Relaxed point defects in BiGeTe3 (P-31m)

Each is one defect in a periodic cell, named by the atoms that it adds and removes. Nearby atoms may have rearranged, and its site needn't be the most stable one. Unless it was free, the lattice is the bulk crystal's, which may come from another functional.

One interstitial Ge atom (Bi10Ge11Te30, charge +2), relaxed in r2SCAN+rVV10:
51
Lattice="7.3587 0 -7.2579 0 12.7456 0 11.038 6.3728 7.2579" pbc="T T T"
Ge 7.352 12.808 -6.091
Te 9.757 4.231 -5.4
Te 6.144 2.182 -5.286
Te 6.182 6.355 -5.302
Te 9.841 8.514 -5.293
Te 6.188 10.626 -5.274
Te 9.856 12.744 -5.34
Ge 11.029 14.881 -3.661
Te 4.969 4.301 -2.083
Te 8.557 6.362 -2.067
Te 4.917 8.524 -2.077
Te 4.954 12.725 -2.128
Te 12.238 8.509 -1.979
Te 8.67 10.593 -2.044
Te 12.291 4.219 -1.94
Te 12.205 12.691 -1.92
Te 8.603 14.915 -1.948
Ge 3.664 6.382 -1.256
Ge 7.405 12.697 -1.255
Ge 10.998 6.371 -1.205
Ge 14.72 12.783 -1.219
Bi 3.68 2.139 -0.257
Bi 7.363 8.526 -0.07
Bi 3.725 10.576 -0.135
Bi 7.36 4.405 0.026
Bi 14.701 8.465 -0.01
Bi 11.029 10.536 0.144
Bi 14.818 16.979 0.059
Bi 11.049 14.839 0.2
Ge 11.052 6.336 1.214
Ge 3.703 6.384 1.161
Ge 7.358 12.672 1.167
Ge 14.741 12.727 1.202
Te 6.124 14.866 1.89
Te 6.154 6.402 2.011
Te 13.516 6.374 2.013
Te 9.764 8.444 2.027
Te 6.098 10.566 1.963
Te 13.53 10.573 2.032
Te 9.776 4.235 2.059
Te 9.785 12.7 2.092
Te 13.551 14.862 2.062
Te 12.231 8.533 5.124
Te 8.502 10.609 5.159
Te 12.242 12.783 5.177
Te 8.596 14.915 5.241
Te 12.264 16.989 5.189
Te 8.572 6.349 5.255
Ge 11.055 6.375 6.007
Bi 10.924 10.619 7.069
Bi 11.061 14.864 7.229

One interstitial Ge atom (Bi10Ge11Te30, charge +4), relaxed in r2SCAN+rVV10:
51
Lattice="7.3587 0 -7.2579 0 12.7456 0 11.038 6.3728 7.2579" pbc="T T T"
Bi 7.326 8.439 -7.131
Bi 7.241 4.26 -7.047
Ge 7.114 12.835 -6.004
Te 9.684 12.803 -5.473
Te 5.968 2.201 -5.104
Te 6.085 6.41 -5.147
Te 9.87 8.454 -5.096
Te 9.911 4.286 -5.045
Te 6.052 10.691 -4.986
Te 4.998 12.238 -2.51
Te 8.643 14.861 -2.154
Te 8.673 6.395 -2.142
Te 8.741 10.635 -2.108
Te 12.333 12.777 -2.056
Te 12.326 4.227 -1.978
Te 4.832 4.255 -1.975
Te 4.822 8.49 -1.966
Te 12.308 8.581 -2.044
Ge 7.392 12.718 -1.4
Ge 11.128 6.413 -1.242
Ge 3.587 6.365 -1.124
Ge 14.757 12.781 -1.146
Ge 2.693 12.926 -1.046
Bi 7.508 4.301 -0.14
Bi 7.492 8.489 -0.124
Bi 14.598 8.536 0.045
Bi 11.085 10.685 -0.029
Bi 11.025 14.834 -0.027
Bi 14.572 17.004 0.121
Bi 3.86 10.261 0.255
Bi 3.934 2.531 0.352
Ge 7.32 12.729 1.034
Ge 10.989 6.407 1.167
Ge 3.816 6.384 1.286
Ge 14.627 12.772 1.268
Te 9.792 4.247 1.949
Te 6.309 6.373 1.926
Te 9.738 12.735 1.942
Te 13.421 6.424 2.041
Te 9.781 8.555 1.952
Te 6.237 10.532 2
Te 6.36 14.954 2.024
Te 13.405 10.647 2.102
Te 13.365 14.879 2.09
Te 8.221 6.378 5.222
Te 12.024 8.443 5.257
Te 12.171 17.198 5.302
Te 8.663 10.627 5.369
Te 12.137 12.811 5.403
Te 8.655 14.933 5.378
Ge 10.595 6.398 6.079

One interstitial Ge atom (Bi10Ge11Te30, charge -2), loosely relaxed in r2SCAN+rVV10:
51
Lattice="7.3587 0 -7.2579 0 12.7456 0 11.038 6.3728 7.2579" pbc="T T T"
Bi 7.339 4.094 -7.232
Ge 7.229 12.822 -5.962
Te 5.676 2.159 -5.466
Te 9.814 8.682 -5.396
Te 6.195 6.306 -5.275
Te 6.051 10.576 -5.333
Te 9.533 3.483 -5.134
Ge 8.795 13.641 -4.263
Te 12.011 8.59 -2.201
Te 8.631 10.869 -2.212
Te 4.985 12.765 -2.208
Te 12.269 4.269 -2.109
Te 8.543 6.216 -2.108
Te 4.978 8.18 -2.037
Te 12.286 12.815 -2.005
Te 4.919 4.195 -1.764
Te 8.486 2.348 -1.693
Ge 10.987 6.368 -1.307
Ge 14.778 12.788 -1.271
Ge 7.333 12.823 -1.15
Ge 3.716 6.27 -0.699
Bi 14.571 8.547 -0.292
Bi 3.776 10.457 -0.327
Bi 7.486 8.507 -0.243
Bi 11.005 10.689 -0.089
Bi 14.776 17.017 -0.136
Bi 3.747 1.906 0.012
Bi 0.074 8.44 -0.019
Bi 11.083 14.943 0.036
Bi 7.287 4.371 0.259
Ge 11.065 6.4 1.117
Ge 14.779 12.74 1.141
Ge 7.364 12.725 1.259
Ge 3.603 6.234 1.792
Te 13.535 6.415 1.843
Te 9.862 8.526 1.932
Te 6.357 10.417 1.893
Te 13.454 10.629 1.886
Te 6.26 6.71 2.011
Te 3.44 12.307 1.995
Te 9.862 12.793 1.99
Te 13.576 14.887 1.956
Te 9.92 4.276 2.06
Te 6.144 14.901 2.077
Te 8.588 6.406 5.134
Te 8.619 10.67 5.119
Te 8.649 14.903 5.145
Te 12.325 8.459 5.225
Te 12.249 16.975 5.18
Te 12.389 12.653 5.403
Ge 11.04 6.373 6.111

One interstitial Ge atom (Bi10Ge11Te30, charge -4), loosely relaxed in r2SCAN+rVV10:
51
Lattice="7.3587 0 -7.2579 0 12.7456 0 11.038 6.3728 7.2579" pbc="T T T"
Te 5.918 2.514 -5.344
Te 6.197 6.477 -5.342
Te 6.102 10.301 -5.341
Te 9.696 8.255 -5.122
Te 10.006 12.862 -5.012
Ge 7.171 12.839 -4.925
Te 4.628 12.818 -2.962
Te 5.347 4.788 -2.278
Te 12.195 8.469 -2.111
Te 12.245 4.167 -2.015
Te 8.45 6.178 -2.048
Te 12.266 12.725 -2.047
Te 4.835 8.814 -1.939
Te 8.41 10.669 -1.907
Te 8.58 14.814 -1.876
Bi 3.587 2.395 -1.376
Ge 10.95 6.304 -1.348
Ge 3.786 6.56 -1.205
Ge 14.725 12.752 -1.198
Ge 6.897 12.817 -1.135
Bi 14.708 8.474 -0.105
Bi 10.992 10.591 -0.064
Bi 0.06 4.259 0.006
Bi 7.273 8.48 -0.039
Bi 11.063 14.771 0.049
Bi 7.419 4.132 0.109
Bi 14.734 16.933 0.074
Bi 3.779 10.733 0.382
Ge 4.691 13.422 0.49
Ge 11.006 6.344 1.058
Ge 3.694 6.262 1.202
Ge 14.75 12.689 1.218
Ge 7.677 12.539 1.266
Te 2.687 3.929 1.656
Te 9.749 8.434 1.907
Te 13.449 10.548 1.939
Te 9.847 4.184 2.016
Te 13.447 6.38 1.983
Te 6.147 6.319 2.069
Te 13.487 14.796 2.066
Te 6.348 10.387 2.211
Te 10.145 12.618 2.175
Te 6.349 14.645 2.254
Te 12.424 12.709 5.136
Te 11.69 8.366 5.23
Te 8.638 10.665 5.223
Te 8.585 14.899 5.22
Te 8.701 6.233 5.484
Te 12.392 17.216 5.576
Ge 11.009 6.34 6.884
Bi 11.141 14.873 7.122

One interstitial Ge atom (Bi10Ge11Te30, charge +3, atomic moments summing to 0.6 μB), relaxed in r2SCAN+rVV10:
51
Lattice="7.3587 0 -7.2579 0 12.7456 0 11.038 6.3728 7.2579" pbc="T T T"
Bi 7.315 8.481 -7.211
Bi 7.254 4.272 -7.103
Ge 7.162 12.776 -6.039
Te 9.693 12.774 -5.35
Te 6.095 6.435 -5.189
Te 6.09 10.562 -5.194
Te 6.001 2.145 -5.138
Te 9.865 4.303 -5.071
Te 9.81 8.467 -5.123
Te 5.05 12.294 -2.36
Te 8.64 6.39 -2.108
Te 8.71 10.661 -2.073
Te 8.625 14.908 -2.092
Te 12.294 4.232 -1.991
Te 4.808 8.503 -1.97
Te 12.289 8.57 -2.024
Te 12.291 12.769 -2.042
Te 4.873 4.237 -1.936
Ge 7.401 12.76 -1.313
Ge 3.581 6.355 -1.159
Ge 11.105 6.4 -1.231
Ge 14.727 12.779 -1.165
Ge 2.693 13.001 -1.059
Bi 7.493 4.317 -0.081
Bi 7.461 8.503 -0.122
Bi 14.63 8.512 0.042
Bi 11.08 10.664 -0.009
Bi 11.028 14.851 -0.007
Bi 14.616 16.977 0.103
Bi 3.851 10.318 0.25
Bi 3.915 2.507 0.382
Ge 7.356 12.747 1.113
Ge 11.016 6.397 1.182
Ge 3.766 6.41 1.256
Ge 14.641 12.768 1.25
Te 9.813 4.245 1.986
Te 6.247 6.411 1.951
Te 13.456 6.415 2.045
Te 9.771 8.533 1.952
Te 6.238 10.546 2.024
Te 9.782 12.743 1.996
Te 13.454 10.611 2.065
Te 13.376 14.862 2.092
Te 6.345 14.963 2.084
Te 8.255 6.329 5.217
Te 11.959 8.524 5.193
Te 8.637 10.635 5.349
Te 12.166 12.705 5.312
Te 8.611 14.933 5.328
Te 12.204 17.194 5.262
Ge 10.648 6.415 6.045

One interstitial Ge atom (Bi10Ge11Te30, charge -1, atomic moments summing to 0.6 μB), loosely relaxed in r2SCAN+rVV10:
51
Lattice="7.3587 0 -7.2579 0 12.7456 0 11.038 6.3728 7.2579" pbc="T T T"
Bi 7.407 8.462 -7.199
Ge 7.085 12.843 -5.772
Te 5.627 2.242 -5.398
Te 9.853 8.646 -5.345
Te 9.687 3.779 -5.197
Te 6.165 6.303 -5.221
Te 6.005 10.537 -5.206
Ge 8.848 13.979 -4.504
Te 12.067 8.563 -2.229
Te 8.604 10.705 -2.183
Te 4.936 12.749 -2.164
Te 12.314 4.256 -2.117
Te 8.559 6.224 -2.129
Te 4.946 8.278 -2.089
Te 12.338 12.778 -2.021
Te 8.504 14.935 -1.86
Te 4.901 4.198 -1.838
Ge 11.014 6.357 -1.334
Ge 7.329 12.706 -1.201
Ge 14.81 12.78 -1.234
Ge 3.704 6.3 -0.866
Bi 14.574 8.549 -0.298
Bi 3.764 10.462 -0.273
Bi 7.458 8.468 -0.222
Bi 11.02 10.666 -0.102
Bi 14.752 17.02 -0.076
Bi 3.804 1.933 0.025
Bi 18.359 10.528 0.019
Bi 11.119 14.903 -0.015
Bi 7.335 4.327 0.155
Ge 11.052 6.387 1.087
Ge 7.397 12.693 1.212
Ge 14.757 12.721 1.175
Ge 3.647 6.276 1.59
Te 13.507 6.448 1.855
Te 9.821 8.501 1.901
Te 6.332 10.431 1.9
Te 13.419 10.613 1.89
Te 9.911 4.247 1.998
Te 6.272 6.547 1.993
Te 9.884 12.766 1.954
Te 6.219 14.866 2.047
Te 13.509 14.863 1.965
Te 3.357 12.331 2.09
Te 8.66 10.667 5.131
Te 8.641 6.375 5.215
Te 8.672 14.907 5.21
Te 12.314 8.44 5.33
Te 12.208 17.003 5.302
Te 12.327 12.705 5.388
Ge 11.042 6.386 6.299

One interstitial Ge atom (Bi10Ge11Te30, charge -3, atomic moments summing to 0.6 μB), loosely relaxed in r2SCAN+rVV10:
51
Lattice="7.3587 0 -7.2579 0 12.7456 0 11.038 6.3728 7.2579" pbc="T T T"
Te 5.948 2.526 -5.359
Te 6.195 6.497 -5.351
Te 6.107 10.296 -5.381
Te 9.661 8.238 -5.144
Ge 7.162 12.834 -5.028
Te 9.962 12.85 -4.974
Te 4.747 12.799 -2.906
Te 5.388 4.812 -2.256
Te 12.194 8.475 -2.093
Te 12.231 4.16 -2.038
Te 8.501 6.176 -2.005
Te 12.251 12.693 -2.036
Te 4.818 8.851 -1.92
Te 8.416 10.675 -1.9
Te 8.494 14.795 -1.842
Bi 3.605 2.416 -1.336
Ge 10.997 6.304 -1.304
Ge 3.799 6.572 -1.221
Ge 14.714 12.742 -1.202
Ge 6.901 12.769 -1.096
Bi 14.731 8.488 -0.106
Bi 0.059 4.285 -0.041
Bi 7.279 8.48 -0.045
Bi 11.002 10.57 -0.035
Bi 11.043 14.776 0.027
Bi 14.734 16.927 0.048
Bi 7.422 4.164 0.155
Bi 3.702 10.663 0.44
Ge 4.649 13.399 0.521
Ge 11.044 6.337 1.11
Ge 3.697 6.26 1.182
Ge 14.746 12.698 1.214
Ge 7.64 12.564 1.303
Te 2.674 3.927 1.618
Te 9.746 8.411 1.932
Te 9.888 4.174 2.046
Te 13.503 6.381 1.987
Te 13.467 10.545 1.951
Te 13.469 14.804 2.044
Te 6.131 6.344 2.092
Te 6.34 10.399 2.191
Te 10.121 12.629 2.155
Te 6.286 14.656 2.254
Te 12.446 12.714 5.097
Te 11.726 8.376 5.209
Te 8.631 10.658 5.209
Te 8.572 14.888 5.196
Te 8.702 6.252 5.452
Te 12.408 17.221 5.562
Ge 11.007 6.351 6.822
Bi 11.115 14.866 7.067

One interstitial Te atom (Bi10Ge10Te31, charge +2), loosely relaxed in r2SCAN+rVV10:
51
Lattice="7.3587 0 -7.2579 0 12.7456 0 11.038 6.3728 7.2579" pbc="T T T"
Bi 7.38 8.503 -7.239
Ge 7.299 12.758 -6.069
Te 6.194 2.188 -5.259
Te 6.174 6.351 -5.295
Te 9.905 8.574 -5.269
Te 6.036 10.612 -5.315
Te 9.454 4.64 -5.044
Te 9.643 12.306 -5.008
Te 5.028 4.424 -2.23
Te 4.99 12.659 -2.239
Te 12.175 4.199 -1.998
Te 4.989 8.509 -1.959
Te 12.337 8.47 -2.009
Te 12.249 12.766 -1.963
Te 8.546 6.501 -1.881
Te 8.489 10.536 -1.876
Te 8.633 14.867 -1.947
Ge 3.664 6.401 -1.208
Ge 11.052 6.381 -1.175
Ge 14.728 12.741 -1.185
Ge 7.368 12.758 -1.142
Bi 3.635 2.178 -0.841
Bi 3.701 10.589 -0.086
Bi 14.702 16.963 -0.093
Bi 7.441 4.309 -0.003
Bi 11.058 10.58 -0.03
Bi 14.706 8.46 0.053
Bi 11.057 14.815 0.093
Bi 7.347 8.505 0.213
Ge 3.734 6.399 1.223
Ge 11.066 6.36 1.236
Ge 14.712 12.735 1.225
Ge 7.391 12.682 1.286
Te 9.775 4.24 2.028
Te 13.548 6.273 1.993
Te 13.464 10.595 2.024
Te 9.885 12.623 2.022
Te 13.545 14.884 2.04
Te 6.151 6.253 2.109
Te 9.88 8.505 2.065
Te 6.029 10.638 2.105
Te 3.693 2.143 2.292
Te 6.664 14.932 2.356
Te 12.051 8.536 4.946
Te 8.512 10.577 5.223
Te 12.246 12.811 5.222
Te 12.258 16.971 5.215
Te 8.553 6.386 5.253
Te 8.71 14.83 5.274
Ge 11.029 6.354 6.013
Bi 10.951 10.671 7.126

One interstitial Te atom (Bi10Ge10Te31, charge +4), relaxed in r2SCAN+rVV10:
51
Lattice="7.3587 0 -7.2579 0 12.7456 0 11.038 6.3728 7.2579" pbc="T T T"
Ge 7.323 12.839 -6.09
Te 9.704 4.289 -5.38
Te 9.847 12.677 -5.352
Te 6.145 2.218 -5.298
Te 6.169 6.343 -5.311
Te 9.857 8.53 -5.307
Te 6.22 10.633 -5.244
Te 11.037 14.872 -3.668
Te 4.94 12.754 -2.15
Te 4.994 4.307 -2.08
Te 8.556 6.358 -2.065
Te 4.915 8.506 -2.115
Te 8.689 10.601 -2.051
Te 12.23 8.518 -1.966
Te 8.547 14.941 -1.958
Te 12.356 4.24 -1.896
Te 12.189 12.62 -1.913
Ge 3.655 6.369 -1.252
Ge 7.397 12.68 -1.271
Ge 10.994 6.387 -1.195
Ge 14.731 12.796 -1.224
Bi 3.678 2.148 -0.339
Bi 3.726 10.537 -0.227
Bi 7.368 8.561 -0.1
Bi 0.031 8.466 -0.023
Bi 14.697 8.451 -0.001
Bi 7.372 4.511 0.065
Bi 14.879 16.962 0.116
Bi 11.022 10.493 0.233
Bi 11.055 14.841 0.275
Ge 11.082 6.325 1.227
Ge 3.733 6.407 1.17
Ge 7.358 12.63 1.16
Ge 14.728 12.715 1.2
Te 6.151 14.885 1.841
Te 6.071 10.555 1.945
Te 6.175 6.445 2.045
Te 13.535 6.385 2.034
Te 9.743 8.415 2.036
Te 9.792 4.234 2.075
Te 13.531 10.559 2.052
Te 9.766 12.704 2.121
Te 13.537 14.854 2.073
Te 12.227 8.532 5.096
Te 8.469 10.601 5.129
Te 12.239 12.79 5.174
Te 8.599 14.929 5.249
Te 12.245 16.97 5.172
Te 8.581 6.33 5.275
Ge 11.067 6.367 6.002
Bi 10.873 10.606 6.982

One interstitial Te atom (Bi10Ge10Te31, charge -2), relaxed in r2SCAN+rVV10:
51
Lattice="7.3587 0 -7.2579 0 12.7456 0 11.038 6.3728 7.2579" pbc="T T T"
Bi 7.355 4.257 -7.136
Bi 7.286 8.535 -7.104
Ge 7.501 12.731 -5.851
Te 9.873 4.266 -5.323
Te 9.874 8.59 -5.223
Te 6.222 2.136 -5.112
Te 6.085 10.627 -5.144
Te 10.087 12.983 -5.131
Te 6.194 6.397 -5.044
Te 8.759 6.582 -2.322
Ge 7.462 12.648 -2.329
Te 4.876 4.43 -2.156
Te 8.792 2.352 -2.056
Te 4.797 8.676 -2.081
Te 4.566 12.795 -2.145
Te 12.249 4.249 -1.945
Te 9.032 10.378 -1.925
Te 12.392 8.55 -1.814
Te 12.17 12.414 -1.448
Ge 3.592 6.512 -1.25
Ge 11.09 6.431 -1.145
Ge 14.691 12.656 -0.855
Bi 7.494 4.624 -0.426
Bi 3.572 2.208 -0.32
Bi 7.28 8.58 -0.178
Bi 3.58 10.793 -0.043
Bi 10.931 14.846 0.101
Bi 14.599 16.946 0.126
Bi 14.701 8.429 0.236
Ge 7.434 12.586 0.213
Bi 10.96 10.394 0.485
Te 6.355 14.916 1
Ge 3.669 6.446 1.158
Ge 10.892 6.352 1.274
Ge 14.718 12.698 1.549
Te 6.162 10.732 1.644
Te 6.121 6.415 1.917
Te 9.52 12.744 1.868
Te 9.59 4.237 1.998
Te 13.333 6.324 2.18
Te 9.482 8.335 2.214
Te 13.412 14.831 2.208
Te 13.533 10.509 2.357
Te 5.476 14.034 3.43
Te 11.956 8.55 5.228
Te 12.127 12.79 5.304
Te 12.034 16.984 5.292
Te 8.426 6.351 5.443
Te 8.506 10.583 5.437
Te 8.48 14.798 5.448
Ge 10.904 6.363 6.241

One interstitial Te atom (Bi10Ge10Te31, charge -4), relaxed in r2SCAN+rVV10:
51
Lattice="7.3587 0 -7.2579 0 12.7456 0 11.038 6.3728 7.2579" pbc="T T T"
Bi 7.487 8.51 -7.156
Ge 6.934 12.669 -5.982
Te 9.835 4.108 -5.443
Te 5.836 2.183 -5.316
Te 5.859 10.393 -5.276
Te 9.349 12.871 -5.271
Te 6.168 6.309 -5.176
Te 9.883 8.517 -5.147
Te 8.659 6.266 -2.322
Te 12.283 8.491 -2.253
Te 12.21 4.188 -2.178
Te 4.909 4.312 -2.102
Te 12.348 12.764 -2.064
Te 4.734 8.631 -2.008
Te 8.541 10.739 -1.965
Te 5.071 12.691 -2.046
Te 8.555 14.748 -1.864
Ge 11.057 6.365 -1.357
Ge 3.655 6.43 -1.216
Ge 14.762 12.684 -1.158
Ge 7.361 12.715 -0.623
Bi 3.457 2.127 -0.499
Bi 7.329 8.39 -0.319
Bi 14.637 8.466 -0.24
Bi 7.398 4.266 -0.053
Bi 11.052 10.584 -0.125
Bi 14.607 16.895 -0.12
Bi 18.326 10.565 0.014
Bi 11.024 14.819 -0.023
Bi 3.908 10.999 0.38
Ge 11.151 6.345 1.076
Ge 3.668 6.369 1.2
Ge 14.734 12.648 1.254
Te 9.77 8.451 1.772
Te 4.907 13.723 1.799
Te 9.794 4.229 1.921
Te 6.161 6.395 1.855
Te 13.652 6.386 1.889
Te 6.365 10.147 1.865
Te 13.52 10.453 1.941
Te 10.253 12.609 1.889
Ge 7.445 12.744 1.998
Te 13.505 14.804 2.001
Te 7.178 15.605 2.586
Te 11.788 8.46 5.033
Te 8.386 6.223 5.096
Te 8.601 10.622 5.139
Te 12.226 12.698 5.273
Te 12.236 17.036 5.329
Te 8.781 14.758 5.401
Ge 10.793 6.282 6.087

One interstitial Te atom (Bi10Ge10Te31, charge +1, atomic moments summing to 0.6 μB), relaxed in r2SCAN+rVV10:
51
Lattice="7.3587 0 -7.2579 0 12.7456 0 11.038 6.3728 7.2579" pbc="T T T"
Bi 7.386 8.485 -7.133
Ge 7.265 12.734 -6.145
Te 9.741 12.657 -5.428
Te 6.146 2.141 -5.27
Te 6.146 6.313 -5.229
Te 9.934 8.65 -5.202
Te 6.065 10.61 -5.236
Te 9.354 4.652 -5.01
Te 5.004 12.623 -2.215
Te 4.891 4.26 -2.085
Te 12.352 8.462 -2.07
Te 4.956 8.403 -1.994
Te 8.524 10.529 -1.978
Te 12.262 12.813 -2.005
Te 8.672 14.829 -2.021
Te 12.187 4.236 -1.901
Te 8.553 6.503 -1.916
Ge 7.404 12.724 -1.198
Ge 3.63 6.331 -1.144
Ge 11.044 6.433 -1.146
Ge 14.709 12.744 -1.141
Bi 3.515 1.952 -0.559
Bi 7.426 4.267 -0.092
Bi 3.666 10.565 -0.14
Bi 11.073 10.578 -0.104
Bi 14.694 8.454 0.038
Bi 14.707 16.967 -0.001
Bi 11.054 14.808 0.096
Bi 7.318 8.481 0.178
Ge 7.464 12.6 1.223
Ge 3.639 6.427 1.287
Ge 11.068 6.408 1.258
Ge 14.692 12.722 1.266
Te 9.78 4.29 1.987
Te 6.122 6.219 2.039
Te 13.54 6.328 2.043
Te 9.849 8.551 2.034
Te 13.454 10.571 2.028
Te 9.944 12.545 2.003
Te 5.988 10.655 2.062
Te 13.509 14.864 2.078
Te 4.203 2.679 2.337
Te 6.994 14.875 2.313
Te 11.988 8.521 4.999
Te 8.447 6.338 5.206
Te 8.478 10.595 5.223
Te 12.186 16.944 5.196
Te 12.226 12.791 5.252
Te 8.735 14.834 5.395
Ge 10.92 6.327 5.952
Bi 10.922 10.65 7.142

One interstitial Te atom (Bi10Ge10Te31, charge +3, atomic moments summing to 0.6 μB), relaxed in r2SCAN+rVV10:
51
Lattice="7.3587 0 -7.2579 0 12.7456 0 11.038 6.3728 7.2579" pbc="T T T"
Ge 7.333 12.857 -6.112
Te 9.691 4.39 -5.55
Te 9.847 12.684 -5.374
Te 6.187 2.248 -5.32
Te 6.241 6.345 -5.288
Te 9.87 8.633 -5.347
Te 6.224 10.653 -5.263
Te 10.957 14.824 -3.64
Te 4.95 8.586 -2.187
Te 4.98 12.81 -2.178
Te 4.987 4.351 -2.087
Te 8.566 6.335 -2.058
Te 8.745 10.609 -2.021
Te 12.333 4.184 -1.9
Te 12.221 8.481 -1.929
Te 8.543 14.953 -1.936
Te 12.234 12.518 -1.746
Ge 3.658 6.462 -1.355
Ge 7.416 12.677 -1.265
Ge 10.998 6.337 -1.167
Ge 14.753 12.697 -1.145
Bi 3.657 2.223 -0.318
Bi 3.747 10.604 -0.283
Bi 7.385 8.558 -0.105
Bi 14.719 8.438 -0.001
Bi 7.348 4.509 0.092
Bi 14.852 16.933 0.124
Bi 11.076 10.461 0.288
Bi 11.072 14.764 0.27
Ge 3.677 6.507 1.055
Ge 7.356 12.647 1.167
Ge 11.048 6.28 1.257
Ge 14.787 12.672 1.267
Te 6.053 10.565 1.915
Te 6.106 14.872 1.863
Te 13.513 6.354 2.047
Te 6.104 6.47 1.997
Te 9.764 4.18 2.087
Te 9.686 8.342 2.076
Te 13.579 10.513 2.108
Te 13.546 14.814 2.079
Te 9.764 12.678 2.151
Te 12.218 8.548 5.08
Te 8.468 10.556 5.138
Te 12.221 12.84 5.114
Te 12.226 16.994 5.152
Te 8.548 6.3 5.29
Te 8.56 14.866 5.291
Ge 11.047 6.387 5.984
Bi 10.941 10.67 6.989
Bi 11.069 14.878 7.222

One interstitial Te atom (Bi10Ge10Te31, charge -1, atomic moments summing to 0.6 μB), relaxed in r2SCAN+rVV10:
51
Lattice="7.3587 0 -7.2579 0 12.7456 0 11.038 6.3728 7.2579" pbc="T T T"
Bi 7.352 4.255 -7.167
Bi 7.286 8.528 -7.15
Ge 7.456 12.727 -5.966
Te 9.885 4.246 -5.349
Te 9.881 8.576 -5.251
Te 6.205 2.113 -5.157
Te 6.105 10.621 -5.176
Te 10 12.948 -5.209
Te 6.223 6.387 -5.065
Te 8.741 6.599 -2.297
Te 4.878 4.398 -2.185
Te 4.688 12.768 -2.185
Te 4.825 8.649 -2.099
Te 8.832 15.033 -2.099
Te 8.948 10.478 -2.013
Ge 7.456 12.701 -1.958
Te 12.213 4.248 -1.944
Te 12.319 8.592 -1.81
Te 12.183 12.425 -1.4
Ge 3.599 6.488 -1.294
Ge 11.081 6.435 -1.124
Ge 14.715 12.658 -0.865
Bi 7.499 4.577 -0.45
Bi 3.571 2.198 -0.325
Bi 7.281 8.593 -0.166
Bi 3.591 10.758 -0.048
Bi 14.612 16.946 0.116
Bi 14.7 8.432 0.178
Bi 10.962 14.852 0.165
Bi 10.954 10.399 0.503
Ge 7.422 12.645 0.503
Ge 3.67 6.434 1.115
Te 6.316 14.967 1.11
Ge 10.894 6.361 1.297
Ge 14.745 12.692 1.535
Te 6.132 10.723 1.735
Te 6.135 6.408 1.853
Te 9.584 4.248 2.007
Te 9.581 12.764 1.996
Te 13.352 6.337 2.154
Te 9.485 8.351 2.225
Te 13.443 14.831 2.207
Te 13.533 10.496 2.312
Te 5.385 14.045 3.521
Te 11.984 8.549 5.186
Te 12.135 12.781 5.263
Te 12.073 16.989 5.26
Te 8.403 6.327 5.381
Te 8.514 10.587 5.403
Te 8.475 14.81 5.43
Ge 10.891 6.365 6.141

Bi in place of one Ge atom (Bi11Ge9Te30, charge +1), relaxed in r2SCAN+rVV10:
50
Lattice="7.3587 0 -7.2579 0 12.7456 0 11.038 6.3728 7.2579" pbc="T T T"
Bi 7.345 4.279 -7.241
Bi 7.386 12.71 -6.029
Te 6.126 6.361 -5.259
Te 9.809 4.23 -5.248
Te 9.81 8.498 -5.249
Te 6.035 2.297 -5.124
Te 5.99 10.377 -5.127
Te 10.093 12.751 -5.106
Te 12.264 4.239 -2.023
Te 4.906 4.252 -2.004
Te 8.579 6.379 -2.038
Te 4.919 8.512 -2
Te 12.278 8.525 -2.01
Te 8.583 10.616 -2.032
Te 4.906 12.755 -2.005
Te 12.24 12.754 -2.035
Te 8.594 14.902 -2.014
Ge 3.67 6.374 -1.196
Ge 11.042 6.377 -1.218
Ge 7.374 12.753 -1.211
Ge 14.704 12.754 -1.236
Bi 3.748 2.131 0.025
Bi 7.384 4.274 -0.002
Bi 7.383 8.474 -0.009
Bi 14.672 8.544 0.02
Bi 3.765 10.611 0.03
Bi 11.014 10.632 -0.017
Bi 18.371 14.835 0.005
Bi 11.008 14.868 -0.012
Bi 14.671 16.951 0.014
Ge 3.688 6.37 1.217
Ge 11.041 6.371 1.193
Ge 7.381 12.738 1.2
Ge 14.692 12.739 1.179
Te 9.806 4.225 1.999
Te 6.155 6.372 2.021
Te 13.503 6.367 2.007
Te 9.816 8.504 2.007
Te 6.171 10.579 2.007
Te 13.449 10.608 1.999
Te 9.836 12.743 2.022
Te 6.169 14.885 2.008
Te 13.459 14.856 2.021
Te 8.524 6.374 5.226
Te 12.301 8.554 5.226
Te 8.588 10.623 5.244
Te 12.24 12.741 5.246
Te 8.586 14.896 5.249
Te 12.283 16.973 5.233
Ge 11.029 6.393 5.768

Bi in place of one Ge atom (Bi11Ge9Te30, charge -1), relaxed in r2SCAN+rVV10:
50
Lattice="7.3587 0 -7.2579 0 12.7456 0 11.038 6.3728 7.2579" pbc="T T T"
Te 5.824 2.568 -5.292
Te 9.784 4.21 -5.262
Te 9.818 8.483 -5.251
Te 6.093 6.362 -5.239
Te 5.874 10.215 -5.244
Te 10.327 12.697 -5.227
Bi 7.344 12.781 -5.038
Te 12.247 8.519 -2.166
Te 12.263 4.247 -2.131
Te 4.866 4.25 -2.051
Te 8.563 6.378 -2.114
Te 8.518 10.605 -2.088
Te 12.308 12.774 -2.084
Te 8.567 14.852 -2.105
Te 4.914 8.467 -2.04
Te 4.869 12.748 -2.033
Ge 11.043 6.378 -1.329
Ge 3.644 6.368 -1.23
Ge 7.331 12.736 -1.218
Ge 14.749 12.762 -1.213
Bi 7.359 4.262 -0.12
Bi 7.354 8.465 -0.069
Bi 14.682 8.531 -0.078
Bi 11.045 10.627 -0.138
Bi 11.047 14.876 -0.087
Bi 3.722 2.132 0.037
Bi 3.731 10.585 0.011
Bi 18.383 14.837 0.001
Bi 14.699 16.986 -0.028
Ge 11.061 6.374 1.09
Ge 3.673 6.348 1.182
Ge 7.406 12.734 1.192
Ge 14.68 12.733 1.2
Te 9.809 4.254 1.914
Te 6.172 6.329 1.939
Te 9.847 8.497 1.919
Te 13.348 10.628 1.937
Te 9.887 12.725 1.92
Te 13.502 6.383 1.959
Te 6.257 10.544 1.993
Te 6.275 14.913 1.991
Te 13.392 14.863 1.962
Te 8.614 10.639 5.185
Te 12.256 12.773 5.155
Te 8.633 14.89 5.227
Te 8.733 6.385 5.44
Te 12.253 8.412 5.47
Te 12.219 17.108 5.493
Ge 11.058 6.394 6.68
Bi 11.022 10.671 7.215
